Relaxed point defects in CuGaCdS3 (C2221)

Each is one defect in a periodic cell, named by the atoms that it adds and removes. Nearby atoms may have rearranged, and its site needn't be the most stable one. Unless it was free, the lattice is the bulk crystal's, which may come from another functional.

One S vacancy (Cd12Cu12Ga12S35), relaxed in r2SCAN:
71
Lattice="0 0 -10.8912 8.3017 8.2303 0 16.6035 0 -21.7824" pbc="T T T"
Ga 17.856 2.749 -29.992
Cd 20.741 5.469 -30.018
Cu 23.906 7.88 -29.61
S 16.579 1.382 -28.614
S 19.102 4.123 -28.638
S 22.302 6.788 -28.505
Ga 15.287 2.737 -27.24
S 14.057 1.355 -25.891
S 16.569 4.107 -25.883
S 19.134 6.851 -25.833
Ga 17.796 2.742 -24.459
Cu 23.608 8.221 -24.463
Cd 20.794 5.577 -24.416
S 19.106 4.125 -23.17
S 10.894 1.363 -23.115
S 16.486 1.402 -23.066
S 14.034 4.193 -23.135
S 16.6 6.872 -23.146
S 22.34 6.964 -22.964
Cu 17.872 5.51 -21.757
Ga 15.074 2.722 -21.694
Cd 12.711 0.377 -21.491
S 19.21 6.944 -20.475
S 16.55 4.093 -20.445
Cd 12.869 2.437 -19.507
Ga 9.627 0.02 -19.088
Cu 15.353 5.49 -19.052
S 10.962 1.455 -17.885
S 14.041 4.003 -17.802
S 16.629 6.887 -17.721
Cu 9.645 2.692 -16.404
Cd 12.432 5.395 -16.436
Ga 7.051 0.011 -16.342
Cd 12.36 0.053 -16.347
Cu 17.854 5.491 -16.335
S 14.061 6.821 -15.074
S 8.358 1.369 -14.989
S 10.827 4.112 -14.961
Cd 12.48 8.202 -13.668
Ga 9.618 0.012 -13.574
Cu 7.066 2.72 -13.62
Cd 12.469 2.757 -13.605
Ga 9.566 5.49 -13.621
Cu 15.327 5.517 -13.634
S 5.769 1.355 -12.258
S 10.792 6.904 -12.294
S 8.301 4.126 -12.244
Cu 1.22 0.036 -10.899
Ga 7.023 0.004 -10.885
Cd 4.11 2.724 -10.929
Cu 9.599 2.756 -10.885
Ga 7.023 5.482 -10.871
Cd 12.357 5.525 -10.881
S 5.767 4.079 -9.564
S 14.063 6.859 -9.55
S 2.526 1.357 -9.506
S 8.302 1.375 -9.536
S 10.907 4.049 -9.463
S 8.341 6.822 -9.513
Cu 7.035 2.727 -8.159
Ga 9.635 5.424 -8.153
Cd 4.197 0.02 -8.144
S 8.306 4.096 -6.795
S 10.833 6.864 -6.825
S 5.757 1.414 -6.734
Cu 9.519 8.209 -5.456
Cd 4.061 2.765 -5.395
Ga 7.012 5.431 -5.407
S 8.256 6.849 -4.068
S 2.454 1.358 -4.033
S 5.734 4.109 -4.038
